Relaxed structures from a DFT study of these cases:
- bis(cyclopentadienyl)dihydridomolybdenum adsorbed on Cu2O(100) with 5.6 bridging OH per nm² (a model of copper's native oxide)
- the reaction MoCp2H2 → MoH(C5H5)2* + H* (MoCp2H2 = bis(cyclopentadienyl)dihydridomolybdenum) on Cu2O(100) with 5.6 bridging OH per nm² (a model of copper's native oxide)
- the reaction O-H* + MoCp2H2 → O-MoH2(C5H5)* + CpH (with that O pulled off the surface; MoCp2H2 = bis(cyclopentadienyl)dihydridomolybdenum) on Cu2O(100) with 5.6 bridging OH per nm² (a model of copper's native oxide)
- the reaction O-H* + MoCp2H2 → O-MoH(C5H5)2* + H2 (MoCp2H2 = bis(cyclopentadienyl)dihydridomolybdenum) on Cu2O(100) with 5.6 bridging OH per nm² (a model of copper's native oxide)

They can include metastable forms and reference structures, such as a clean host or a free molecule. Learned potentials proposed many of the starting structures, and made any amorphous part.

A slab (C10Cu64H28MoO40), relaxed in r2SCAN+rVV10 with the first 56 atoms held:
143
Lattice="11.9648 0 0 0 11.9648 0 0 0 30" pbc="T T F"
H 2.984 0.804 6.008
H 8.967 0.816 6.012
H 5.975 3.802 6.002
H 11.955 3.81 6.005
H 2.991 6.791 6.003
H 8.97 6.787 6
H -0.001 9.783 6.015
H 5.982 9.79 6.003
O 5.976 2.989 6.521
O 11.957 2.994 6.521
O 2.989 5.976 6.522
O 8.971 5.975 6.521
O 5.98 8.975 6.521
O 11.962 8.967 6.53
O 2.984 11.954 6.526
O 8.966 11.963 6.525
Cu 1.565 0.014 7.71
Cu 4.402 0.014 7.711
Cu 7.549 0.019 7.712
Cu 10.384 0.017 7.71
Cu 1.411 3.013 7.706
Cu 4.558 3.011 7.706
Cu 7.394 3.013 7.707
Cu 10.54 3.014 7.707
Cu 1.57 6.001 7.706
Cu 4.406 5.999 7.708
Cu 7.552 5.999 7.706
Cu 10.388 6.001 7.708
Cu 1.416 8.988 7.714
Cu 4.563 8.997 7.706
Cu 7.397 8.995 7.708
Cu 10.542 8.988 7.713
O 5.975 0.001 8.656
O 2.984 2.988 8.651
O 8.967 2.99 8.653
O 5.98 5.982 8.652
O 11.962 5.983 8.652
O 2.992 8.972 8.655
O 8.968 8.971 8.656
O 11.957 11.963 8.655
Cu 2.983 1.487 9.714
Cu 5.978 1.505 9.71
Cu 8.969 1.488 9.714
Cu 11.958 1.503 9.708
Cu 2.985 4.491 9.708
Cu 5.98 4.481 9.716
Cu 8.97 4.493 9.71
Cu 11.96 4.482 9.714
Cu 2.989 7.469 9.715
Cu 5.978 7.486 9.708
Cu 8.969 7.469 9.718
Cu 11.961 7.485 9.71
Cu 2.986 10.476 9.71
Cu 5.977 10.464 9.718
Cu 8.969 10.476 9.71
Cu 11.958 10.46 9.715
O 0.011 2.988 10.787
O 6.001 2.991 10.793
O 2.982 5.978 10.787
O 8.981 5.977 10.794
O 5.944 8.971 10.791
O 11.941 8.969 10.788
O 2.986 11.962 10.79
O 8.989 11.962 10.791
Cu 4.498 0.004 11.84
Cu 10.438 8.956 11.846
Cu 7.485 11.961 11.849
Cu 10.471 0.009 11.881
Cu 1.507 2.99 11.855
Cu 4.512 3.005 11.869
Cu 7.5 2.99 11.861
Cu 10.503 2.977 11.883
Cu 10.473 5.944 11.87
Cu 1.502 5.958 11.875
Cu 4.474 5.983 11.859
Cu 7.488 5.978 11.866
Cu 1.455 8.974 11.876
Cu 4.452 8.962 11.87
Cu 7.443 8.957 11.854
Cu 1.504 11.954 11.881
O 0.005 0.004 12.946
O 5.989 0.007 12.917
O 3.005 3.029 12.922
O 9 2.982 12.935
O 0.008 5.905 12.939
O 5.978 5.985 12.916
O 8.944 8.938 12.914
O 2.951 8.967 12.936
Cu 11.799 10.36 13.822
Cu 3.158 10.578 13.804
Cu 8.912 1.404 13.868
Cu 3.151 1.469 13.873
Cu 0.124 1.563 13.907
Cu 6.033 1.584 13.869
Cu 0.097 4.35 13.912
Cu 6.023 4.418 13.868
Cu 3.024 4.587 13.893
Cu 8.995 4.551 13.885
Cu 2.983 7.378 13.86
Cu 8.974 7.368 13.869
Cu 11.874 7.476 13.876
Cu 5.984 7.557 13.864
Cu 5.997 10.39 13.864
Cu 8.907 10.52 13.854
O 3.438 0.027 14.96
O 11.608 8.919 14.968
O 8.871 11.942 15.045
O 0.2 2.954 15.126
O 6.05 3.006 15.06
O 2.985 5.993 15.094
O 8.968 5.963 15.079
O 5.982 8.969 15.061
H 1.088 2.973 15.509
H 6.889 3.033 15.536
H 8.022 11.946 15.506
H 3.811 6.014 15.594
H 9.801 5.975 15.567
H 6.813 8.94 15.552
H 0.297 9.063 15.679
H 2.807 11.908 15.7
H 3.401 9.106 15.869
H 1.378 10.6 16.066
H 11.124 11.759 16.065
C 3.142 9.17 16.916
C 11.383 11.539 17.09
H 1.642 7.539 17.158
H 10.579 9.478 17.342
H 2.3 11.924 17.45
C 2.18 8.368 17.59
H 4.464 10.812 17.594
H 0.396 1.45 17.748
C 3.72 10.071 17.838
C 11.108 10.317 17.763
Mo 1.42 10.52 17.763
C 0.066 0.452 17.987
C 2.181 8.79 18.96
C 3.13 9.854 19.111
C 11.594 10.46 19.102
C 0.213 11.761 19.24
H 1.595 8.353 19.752
H 11.505 9.725 19.886
H 3.384 10.366 20.025
H 0.64 0.222 20.133

A slab (C10Cu64H28MoO40), relaxed in r2SCAN+rVV10 with the first 56 atoms held:
143
Lattice="11.9648 0 0 0 11.9648 0 0 0 30" pbc="T T F"
H 2.984 0.804 6.008
H 8.967 0.816 6.012
H 5.975 3.802 6.002
H 11.955 3.81 6.005
H 2.991 6.791 6.003
H 8.97 6.787 6
H -0.001 9.783 6.015
H 5.982 9.79 6.003
O 5.976 2.989 6.521
O 11.957 2.994 6.521
O 2.989 5.976 6.522
O 8.971 5.975 6.521
O 5.98 8.975 6.521
O 11.962 8.967 6.53
O 2.984 11.954 6.526
O 8.966 11.963 6.525
Cu 1.565 0.014 7.71
Cu 4.402 0.014 7.711
Cu 7.549 0.019 7.712
Cu 10.384 0.017 7.71
Cu 1.411 3.013 7.706
Cu 4.558 3.011 7.706
Cu 7.394 3.013 7.707
Cu 10.54 3.014 7.707
Cu 1.57 6.001 7.706
Cu 4.406 5.999 7.708
Cu 7.552 5.999 7.706
Cu 10.388 6.001 7.708
Cu 1.416 8.988 7.714
Cu 4.563 8.997 7.706
Cu 7.397 8.995 7.708
Cu 10.542 8.988 7.713
O 5.975 0.001 8.656
O 2.984 2.988 8.651
O 8.967 2.99 8.653
O 5.98 5.982 8.652
O 11.962 5.983 8.652
O 2.992 8.972 8.655
O 8.968 8.971 8.656
O 11.957 11.963 8.655
Cu 2.983 1.487 9.714
Cu 5.978 1.505 9.71
Cu 8.969 1.488 9.714
Cu 11.958 1.503 9.708
Cu 2.985 4.491 9.708
Cu 5.98 4.481 9.716
Cu 8.97 4.493 9.71
Cu 11.96 4.482 9.714
Cu 2.989 7.469 9.715
Cu 5.978 7.486 9.708
Cu 8.969 7.469 9.718
Cu 11.961 7.485 9.71
Cu 2.986 10.476 9.71
Cu 5.977 10.464 9.718
Cu 8.969 10.476 9.71
Cu 11.958 10.46 9.715
O 3.018 0 10.782
O 0.116 2.99 10.791
O 5.919 2.988 10.797
O 2.971 5.976 10.779
O 8.931 5.979 10.786
O 5.93 8.969 10.79
O 11.956 8.972 10.792
O 8.961 11.96 10.796
Cu 7.479 2.95 11.777
Cu 10.535 2.969 11.787
Cu 7.423 5.969 11.836
Cu 10.438 5.979 11.832
Cu 10.441 8.981 11.838
Cu 10.486 11.963 11.835
Cu 1.564 3.036 11.945
Cu 1.499 6.012 11.89
Cu 1.48 8.936 11.876
Cu 4.445 8.92 11.879
Cu 7.419 8.961 11.865
Cu 4.486 11.934 11.879
Cu 7.467 11.923 11.876
Cu 1.535 11.963 11.855
Cu 4.477 3.04 11.952
Cu 4.373 5.964 11.978
O 9.007 2.937 12.808
O 0.034 0.008 12.896
O 5.945 5.92 12.927
O 11.923 6.006 12.908
O 2.96 8.854 12.947
O 8.933 8.982 12.906
O 5.969 11.877 12.956
O 3.022 3.124 13.079
Cu 9.023 1.377 13.801
Cu 11.886 1.579 13.84
Cu 6.3 4.303 13.751
Cu 11.806 4.408 13.821
Cu 8.985 4.522 13.765
Cu 8.946 7.398 13.838
Cu 5.992 7.525 13.827
Cu 11.815 7.618 13.797
Cu 11.911 10.407 13.849
Cu 2.958 10.456 13.839
Cu 2.982 1.479 13.886
Cu 6.222 1.471 13.881
Cu 2.704 4.791 13.947
Cu 5.95 10.305 13.905
Cu 9.003 10.549 13.861
Cu 2.992 7.208 13.951
H 2.12 6.085 14.738
O 6.669 2.912 14.927
O 2.908 11.936 14.947
O 11.692 2.993 15.027
O 8.88 5.939 14.969
O 11.766 9.001 15.043
O 5.959 8.885 15.107
O 9.049 11.962 15.053
H 10.78 2.957 15.349
H 5.417 5.578 15.383
H 10.876 9.033 15.42
H 9.907 -0.001 15.497
H 9.621 5.928 15.585
H 6.801 8.885 15.581
H 3.658 11.902 15.552
H 6.154 3.024 15.736
H 2.477 4.48 15.678
O 3.282 7.906 15.853
H 4.213 8.162 15.91
H 11.853 6.567 15.983
H 4.226 3.3 16.319
C 4.935 5.425 16.341
Mo 2.833 5.97 16.503
C 0.522 6.328 16.827
H 0.511 4.092 16.874
C 4.396 4.206 16.891
C 0.869 5.022 17.289
H 5.369 7.304 17.45
C 5.002 6.286 17.48
H 1.215 8.329 17.463
C 1.2 7.264 17.635
C 4.629 4.213 18.337
C 1.732 5.173 18.408
C 1.946 6.557 18.616
C 4.988 5.472 18.69
H 4.424 3.384 19
H 2.154 4.375 18.994
H 2.564 6.994 19.385
H 5.127 5.853 19.692

A slab (C10Cu64H28MoO40), relaxed in r2SCAN+rVV10 with the first 56 atoms held:
143
Lattice="11.9648 0 0 0 11.9648 0 0 0 30" pbc="T T F"
H 2.984 0.804 6.008
H 8.967 0.816 6.012
H 5.975 3.802 6.002
H 11.955 3.81 6.005
H 2.991 6.791 6.003
H 8.97 6.787 6
H -0.001 9.783 6.015
H 5.982 9.79 6.003
O 5.976 2.989 6.521
O 11.957 2.994 6.521
O 2.989 5.976 6.522
O 8.971 5.975 6.521
O 5.98 8.975 6.521
O 11.962 8.967 6.53
O 2.984 11.954 6.526
O 8.966 11.963 6.525
Cu 1.565 0.014 7.71
Cu 4.402 0.014 7.711
Cu 7.549 0.019 7.712
Cu 10.384 0.017 7.71
Cu 1.411 3.013 7.706
Cu 4.558 3.011 7.706
Cu 7.394 3.013 7.707
Cu 10.54 3.014 7.707
Cu 1.57 6.001 7.706
Cu 4.406 5.999 7.708
Cu 7.552 5.999 7.706
Cu 10.388 6.001 7.708
Cu 1.416 8.988 7.714
Cu 4.563 8.997 7.706
Cu 7.397 8.995 7.708
Cu 10.542 8.988 7.713
O 5.975 0.001 8.656
O 2.984 2.988 8.651
O 8.967 2.99 8.653
O 5.98 5.982 8.652
O 11.962 5.983 8.652
O 2.992 8.972 8.655
O 8.968 8.971 8.656
O 11.957 11.963 8.655
Cu 2.983 1.487 9.714
Cu 5.978 1.505 9.71
Cu 8.969 1.488 9.714
Cu 11.958 1.503 9.708
Cu 2.985 4.491 9.708
Cu 5.98 4.481 9.716
Cu 8.97 4.493 9.71
Cu 11.96 4.482 9.714
Cu 2.989 7.469 9.715
Cu 5.978 7.486 9.708
Cu 8.969 7.469 9.718
Cu 11.961 7.485 9.71
Cu 2.986 10.476 9.71
Cu 5.977 10.464 9.718
Cu 8.969 10.476 9.71
Cu 11.958 10.46 9.715
O 0.006 2.989 10.787
O 5.989 2.99 10.792
O 2.958 5.978 10.791
O 8.947 5.978 10.789
O 0.001 8.969 10.791
O 5.982 8.971 10.79
O 3.01 11.961 10.792
O 8.977 11.963 10.791
Cu 1.517 2.981 11.836
Cu 7.443 5.98 11.844
Cu 4.503 0.005 11.872
Cu 7.504 0.014 11.889
Cu 4.493 2.988 11.858
Cu 7.477 2.964 11.871
Cu 10.485 2.985 11.869
Cu 1.466 5.982 11.871
Cu 4.45 5.977 11.865
Cu 10.431 5.972 11.87
Cu 1.492 8.959 11.867
Cu 4.495 8.963 11.87
Cu 7.475 9.004 11.862
Cu 10.479 8.988 11.869
Cu 1.522 11.94 11.871
Cu 10.479 11.951 11.851
O 6.003 0.023 12.947
O 3 2.979 12.921
O 8.982 2.955 12.927
O 5.955 5.987 12.923
O 11.924 5.981 12.934
O 2.993 8.954 12.929
O 8.977 9.043 12.925
O 0.011 11.91 12.921
Cu 0.17 4.38 13.816
Cu 8.83 4.573 13.789
Cu 3.018 1.4 13.869
Cu 9.12 1.387 13.874
Cu 0.164 1.508 13.87
Cu 5.895 1.588 13.902
Cu 5.904 4.42 13.884
Cu 2.982 4.56 13.869
Cu 2.991 7.387 13.884
Cu 8.904 7.465 13.851
Cu 5.985 7.566 13.862
Cu 11.96 7.562 13.868
Cu 0.034 10.353 13.891
Cu 5.997 10.409 13.88
Cu 3.032 10.522 13.88
Cu 9.076 10.59 13.906
O 8.677 6.013 14.941
O 0.464 2.954 14.951
O 9.2 0.018 15.124
O 5.735 3.01 15.072
O 2.954 5.974 15.076
O 5.991 8.983 15.058
O 11.961 8.95 15.099
O 3.016 11.941 15.058
H 6.829 8.975 15.538
H 10.097 11.956 15.484
H 9.352 5.875 15.632
H 3.774 5.968 15.585
H 0.825 8.933 15.595
H 3.837 11.949 15.567
H 6.434 3.011 15.736
H 11.829 3.04 15.714
H 8.563 2.885 15.934
H 0.502 5.878 16.01
H 10.492 4.356 16.085
C 8.612 3.183 16.974
H 7.603 5.18 16.987
C 0.15 5.84 17.031
H 10.511 7.393 17.074
C 8.141 4.415 17.525
H 11.402 3.089 17.551
C 11.049 6.608 17.585
Mo 10.401 4.427 17.775
H 9.648 1.442 17.882
H 1.501 4.315 17.901
C 9.203 2.416 18.006
C 0.694 5.016 18.041
C 8.469 4.39 18.917
C 10.949 6.239 18.965
C 9.134 3.156 19.211
C 11.943 5.245 19.245
H 8.224 5.157 19.634
H 10.269 6.667 19.684
H 9.493 2.832 20.174
H 0.173 4.78 20.198

A slab (C10Cu64H28MoO40), relaxed in r2SCAN+rVV10 with the first 56 atoms held:
143
Lattice="11.9648 0 0 0 11.9648 0 0 0 30" pbc="T T F"
H 2.984 0.804 6.008
H 8.967 0.816 6.012
H 5.975 3.802 6.002
H 11.955 3.81 6.005
H 2.991 6.791 6.003
H 8.97 6.787 6
H -0.001 9.783 6.015
H 5.982 9.79 6.003
O 5.976 2.989 6.521
O 11.957 2.994 6.521
O 2.989 5.976 6.522
O 8.971 5.975 6.521
O 5.98 8.975 6.521
O 11.962 8.967 6.53
O 2.984 11.954 6.526
O 8.966 11.963 6.525
Cu 1.565 0.014 7.71
Cu 4.402 0.014 7.711
Cu 7.549 0.019 7.712
Cu 10.384 0.017 7.71
Cu 1.411 3.013 7.706
Cu 4.558 3.011 7.706
Cu 7.394 3.013 7.707
Cu 10.54 3.014 7.707
Cu 1.57 6.001 7.706
Cu 4.406 5.999 7.708
Cu 7.552 5.999 7.706
Cu 10.388 6.001 7.708
Cu 1.416 8.988 7.714
Cu 4.563 8.997 7.706
Cu 7.397 8.995 7.708
Cu 10.542 8.988 7.713
O 5.975 0.001 8.656
O 2.984 2.988 8.651
O 8.967 2.99 8.653
O 5.98 5.982 8.652
O 11.962 5.983 8.652
O 2.992 8.972 8.655
O 8.968 8.971 8.656
O 11.957 11.963 8.655
Cu 2.983 1.487 9.714
Cu 5.978 1.505 9.71
Cu 8.969 1.488 9.714
Cu 11.958 1.503 9.708
Cu 2.985 4.491 9.708
Cu 5.98 4.481 9.716
Cu 8.97 4.493 9.71
Cu 11.96 4.482 9.714
Cu 2.989 7.469 9.715
Cu 5.978 7.486 9.708
Cu 8.969 7.469 9.718
Cu 11.961 7.485 9.71
Cu 2.986 10.476 9.71
Cu 5.977 10.464 9.718
Cu 8.969 10.476 9.71
Cu 11.958 10.46 9.715
O 3 -0.001 10.783
O 0.067 2.986 10.802
O 5.827 2.989 10.795
O 2.987 5.977 10.786
O 9.06 5.98 10.787
O 5.998 8.973 10.79
O 11.913 8.971 10.784
O 8.987 11.96 10.791
Cu 4.508 0.007 11.833
Cu 7.375 2.979 11.786
Cu 10.468 2.967 11.78
Cu 1.488 5.961 11.846
Cu 4.548 5.978 11.766
Cu 7.549 5.964 11.825
Cu 1.45 8.946 11.83
Cu 4.482 8.959 11.835
Cu 1.525 0.031 11.873
Cu 7.485 0.006 11.853
Cu 10.542 5.947 11.881
Cu 7.493 8.968 11.863
Cu 10.451 8.97 11.893
Cu 10.489 11.96 11.857
Cu 1.497 3.053 11.983
Cu 4.393 3.102 11.976
O 8.92 2.967 12.784
O 0.028 0.011 12.929
O 5.988 0.015 12.923
O 6.036 5.945 12.854
O 2.955 8.946 12.869
O 0.055 5.892 12.99
O 8.968 8.974 12.97
O 2.939 3.203 13.115
Cu 3.205 7.33 13.694
Cu 8.895 1.419 13.788
Cu 3.134 1.529 13.839
Cu 11.655 4.288 13.837
Cu 6.114 4.387 13.83
Cu 8.939 4.523 13.785
Cu 6.069 7.531 13.794
Cu 11.951 7.532 13.827
Cu 6.041 10.38 13.831
Cu 3.102 10.526 13.772
Cu 11.669 1.546 13.878
Cu 6.029 1.605 13.855
Cu 8.984 7.368 13.865
Cu 0.017 10.394 13.855
Cu 8.939 10.57 13.88
O 3.49 5.827 14.678
O 3.264 0.006 14.903
Cu 2.806 3.95 14.947
O 8.866 0.044 15.043
O 11.264 2.918 15.045
O 8.958 5.919 15.02
O 6.066 8.942 15
O 0.006 8.957 15.018
O 6.087 3.008 15.076
H 4.353 5.906 15.103
H 4.153 11.93 15.281
H 9.689 0.086 15.546
H 6.942 2.987 15.525
H 9.795 5.902 15.5
H 0.847 8.94 15.492
H 6.905 8.947 15.478
H 0.949 5.798 15.608
H 11.947 2.952 15.743
H 1.671 3.213 15.867
H 1.855 0.84 16.491
H 3.418 4.173 16.592
C 1.043 5.627 16.673
H 4.286 1.884 16.847
H 2.988 6.612 17.103
H 11.108 4.55 17.207
C 2.169 1.39 17.363
Mo 2.034 3.732 17.53
C 0.103 4.943 17.505
C 2.126 6.085 17.476
C 3.471 1.932 17.554
C 1.381 1.726 18.483
H 0.345 1.463 18.63
C 3.51 2.597 18.815
C 0.646 4.97 18.826
C 1.892 5.672 18.8
H 4.372 3.057 19.268
C 2.208 2.46 19.389
H 2.544 5.843 19.642
H 0.182 4.544 19.701
H 1.904 2.844 20.35

A slab (C10Cu64H28MoO40), relaxed in r2SCAN+rVV10 with the first 56 atoms held:
143
Lattice="11.9648 0 0 0 11.9648 0 0 0 30" pbc="T T F"
H 2.984 0.804 6.008
H 8.967 0.816 6.012
H 5.975 3.802 6.002
H 11.955 3.81 6.005
H 2.991 6.791 6.003
H 8.97 6.787 6
H -0.001 9.783 6.015
H 5.982 9.79 6.003
O 5.976 2.989 6.521
O 11.957 2.994 6.521
O 2.989 5.976 6.522
O 8.971 5.975 6.521
O 5.98 8.975 6.521
O 11.962 8.967 6.53
O 2.984 11.954 6.526
O 8.966 11.963 6.525
Cu 1.565 0.014 7.71
Cu 4.402 0.014 7.711
Cu 7.549 0.019 7.712
Cu 10.384 0.017 7.71
Cu 1.411 3.013 7.706
Cu 4.558 3.011 7.706
Cu 7.394 3.013 7.707
Cu 10.54 3.014 7.707
Cu 1.57 6.001 7.706
Cu 4.406 5.999 7.708
Cu 7.552 5.999 7.706
Cu 10.388 6.001 7.708
Cu 1.416 8.988 7.714
Cu 4.563 8.997 7.706
Cu 7.397 8.995 7.708
Cu 10.542 8.988 7.713
O 5.975 0.001 8.656
O 2.984 2.988 8.651
O 8.967 2.99 8.653
O 5.98 5.982 8.652
O 11.962 5.983 8.652
O 2.992 8.972 8.655
O 8.968 8.971 8.656
O 11.957 11.963 8.655
Cu 2.983 1.487 9.714
Cu 5.978 1.505 9.71
Cu 8.969 1.488 9.714
Cu 11.958 1.503 9.708
Cu 2.985 4.491 9.708
Cu 5.98 4.481 9.716
Cu 8.97 4.493 9.71
Cu 11.96 4.482 9.714
Cu 2.989 7.469 9.715
Cu 5.978 7.486 9.708
Cu 8.969 7.469 9.718
Cu 11.961 7.485 9.71
Cu 2.986 10.476 9.71
Cu 5.977 10.464 9.718
Cu 8.969 10.476 9.71
Cu 11.958 10.46 9.715
O 0.092 2.99 10.783
O 5.952 2.989 10.8
O 3.016 5.978 10.788
O 8.927 5.98 10.786
O 0.029 8.973 10.794
O 5.871 8.969 10.792
O 3.018 11.961 10.779
O 8.952 11.96 10.794
Cu 10.477 0.017 11.832
Cu 7.507 2.972 11.793
Cu 10.533 2.987 11.802
Cu 1.5 6.022 11.826
Cu 10.445 5.981 11.818
Cu 7.382 8.959 11.837
Cu 10.445 8.984 11.795
Cu 1.536 0.009 11.854
Cu 4.482 0.018 11.884
Cu 1.563 3.021 11.893
Cu 4.485 3.028 11.917
Cu 4.444 5.923 11.95
Cu 7.427 5.964 11.855
Cu 1.49 8.931 11.92
Cu 4.419 8.92 11.93
Cu 7.455 11.96 11.873
O 9.027 2.972 12.839
O 8.922 8.987 12.841
O 0.031 0.034 12.89
O 11.95 6.013 12.871
O 5.961 0.011 12.964
O 3.016 3.106 13.021
O 5.964 5.887 12.972
O 2.949 8.84 13.032
Cu 2.95 1.441 13.804
Cu 9.06 1.399 13.812
Cu 11.83 4.437 13.832
Cu 9.087 4.561 13.787
Cu 2.568 4.791 13.821
Cu 8.953 7.408 13.799
Cu 11.729 7.593 13.779
Cu 11.813 10.423 13.807
Cu 8.996 10.553 13.81
Cu 6.348 1.545 13.892
Cu 11.888 1.591 13.859
Cu 6.419 4.339 13.854
Cu 3.325 7.183 13.932
Cu 6.098 7.484 13.914
Cu 6.067 10.384 13.876
Cu 3.003 10.468 13.863
H 2.261 6.164 14.651
O 6.859 2.936 14.996
O 11.648 3.012 15.014
H 4.455 3.682 15.01
O 9.119 5.992 14.989
O 11.614 9.006 14.978
O 9.047 11.949 15.024
O 2.951 11.952 14.959
O 6.233 8.97 15.063
H 10.721 9.015 15.349
H 7.129 9.03 15.421
H 3.749 0.026 15.501
H 1.663 4.742 15.514
H 8.329 5.919 15.538
H 9.888 11.954 15.499
O 4.464 6.799 15.576
H 0.382 3.072 15.676
H 6.308 2.974 15.791
C 4.101 3.87 16.015
H 4.668 7.594 16.079
H 2.3 2.579 16.151
H 1.14 8.17 16.213
Mo 2.857 5.623 16.375
C 2.993 3.227 16.677
H 11.83 5.864 16.736
C 1.453 7.424 16.927
H 5.707 5.072 16.985
C 4.813 4.474 17.106
C 0.778 6.2 17.207
C 2.58 7.478 17.782
H 3.31 8.275 17.8
C 3.334 3.045 18.087
C 4.434 3.795 18.344
C 1.473 5.54 18.265
C 2.584 6.332 18.624
H 1.198 4.599 18.715
H 2.734 2.5 18.803
H 4.892 3.971 19.308
H 3.309 6.099 19.387

A slab (C10Cu64H28MoO40), relaxed in r2SCAN+rVV10 with the first 56 atoms held:
143
Lattice="11.9648 0 0 0 11.9648 0 0 0 30" pbc="T T F"
H 2.984 0.804 6.008
H 8.967 0.816 6.012
H 5.975 3.802 6.002
H 11.955 3.81 6.005
H 2.991 6.791 6.003
H 8.97 6.787 6
H -0.001 9.783 6.015
H 5.982 9.79 6.003
O 5.976 2.989 6.521
O 11.957 2.994 6.521
O 2.989 5.976 6.522
O 8.971 5.975 6.521
O 5.98 8.975 6.521
O 11.962 8.967 6.53
O 2.984 11.954 6.526
O 8.966 11.963 6.525
Cu 1.565 0.014 7.71
Cu 4.402 0.014 7.711
Cu 7.549 0.019 7.712
Cu 10.384 0.017 7.71
Cu 1.411 3.013 7.706
Cu 4.558 3.011 7.706
Cu 7.394 3.013 7.707
Cu 10.54 3.014 7.707
Cu 1.57 6.001 7.706
Cu 4.406 5.999 7.708
Cu 7.552 5.999 7.706
Cu 10.388 6.001 7.708
Cu 1.416 8.988 7.714
Cu 4.563 8.997 7.706
Cu 7.397 8.995 7.708
Cu 10.542 8.988 7.713
O 5.975 0.001 8.656
O 2.984 2.988 8.651
O 8.967 2.99 8.653
O 5.98 5.982 8.652
O 11.962 5.983 8.652
O 2.992 8.972 8.655
O 8.968 8.971 8.656
O 11.957 11.963 8.655
Cu 2.983 1.487 9.714
Cu 5.978 1.505 9.71
Cu 8.969 1.488 9.714
Cu 11.958 1.503 9.708
Cu 2.985 4.491 9.708
Cu 5.98 4.481 9.716
Cu 8.97 4.493 9.71
Cu 11.96 4.482 9.714
Cu 2.989 7.469 9.715
Cu 5.978 7.486 9.708
Cu 8.969 7.469 9.718
Cu 11.961 7.485 9.71
Cu 2.986 10.476 9.71
Cu 5.977 10.464 9.718
Cu 8.969 10.476 9.71
Cu 11.958 10.46 9.715
O 0.058 2.991 10.788
O 5.95 2.989 10.789
O 3 5.974 10.801
O 8.988 5.977 10.787
O 5.899 8.971 10.789
O 11.956 8.973 10.79
O 2.967 11.961 10.785
O 9.014 11.963 10.794
Cu 7.487 2.96 11.799
Cu 10.506 2.992 11.825
Cu 4.515 5.975 11.838
Cu 7.487 5.968 11.844
Cu 10.495 6 11.842
Cu 7.416 8.974 11.826
Cu 10.43 8.995 11.817
Cu 4.463 11.931 11.846
Cu 7.495 11.945 11.837
Cu 1.514 0.01 11.904
Cu 10.508 0.014 11.88
Cu 1.53 2.986 11.896
Cu 4.491 3.008 11.909
Cu 1.519 6.003 11.883
Cu 1.445 8.929 11.912
Cu 4.416 8.949 11.888
O 8.989 2.959 12.86
O 5.999 5.939 12.924
O 0.016 6.055 12.926
O 8.925 8.998 12.873
O 5.976 11.922 12.881
O 0.035 0.041 12.98
O 3.012 2.971 12.988
O 2.928 8.889 12.987
Cu 8.96 1.39 13.828
Cu 6.111 1.523 13.826
Cu 6.246 4.337 13.793
Cu 11.76 4.448 13.838
Cu 8.987 4.547 13.803
Cu 8.91 7.408 13.812
Cu 6.132 7.551 13.845
Cu 11.641 7.627 13.821
Cu 8.914 10.566 13.84
Cu 3.088 1.37 13.883
Cu 11.759 1.606 13.912
Cu 3.459 7.4 13.928
Cu 6.058 10.373 13.864
Cu 11.73 10.44 13.895
Cu 3.063 10.476 13.897
Cu 2.356 4.16 14.264
H 4.549 5.488 14.812
O 6.267 2.939 15.008
O 11.434 3.035 15.035
O 8.881 5.971 14.991
O 11.358 9.026 15.018
O 8.849 0.003 15.055
H 1.612 5.23 15.139
O 6.137 8.966 15.057
O 3.113 11.91 15.06
O 3.966 6.155 15.206
H 7.131 2.887 15.438
H 1.437 7.463 15.422
H 9.679 5.993 15.534
H 6.979 8.998 15.53
H 3.949 11.887 15.544
H 9.645 11.953 15.6
H 0.16 3.115 15.709
H 0.021 8.962 15.75
H 4.094 2.603 16.22
C 1.622 7.239 16.467
H 1.188 4.421 16.714
Mo 2.63 5.282 16.653
H 3.62 8.137 16.843
H 5.583 4.719 16.895
C 3.859 3.319 16.991
H 11.729 6.224 17.159
C 2.741 7.649 17.246
C 4.674 4.412 17.39
C 0.746 6.604 17.404
H 1.943 2.585 17.868
C 2.733 3.319 17.864
C 4.098 5.041 18.525
C 2.342 7.662 18.645
C 1.144 7.027 18.744
C 2.888 4.383 18.81
H 4.498 5.894 19.048
H 2.96 8.01 19.46
H 2.199 4.633 19.601
H 0.61 6.781 19.65
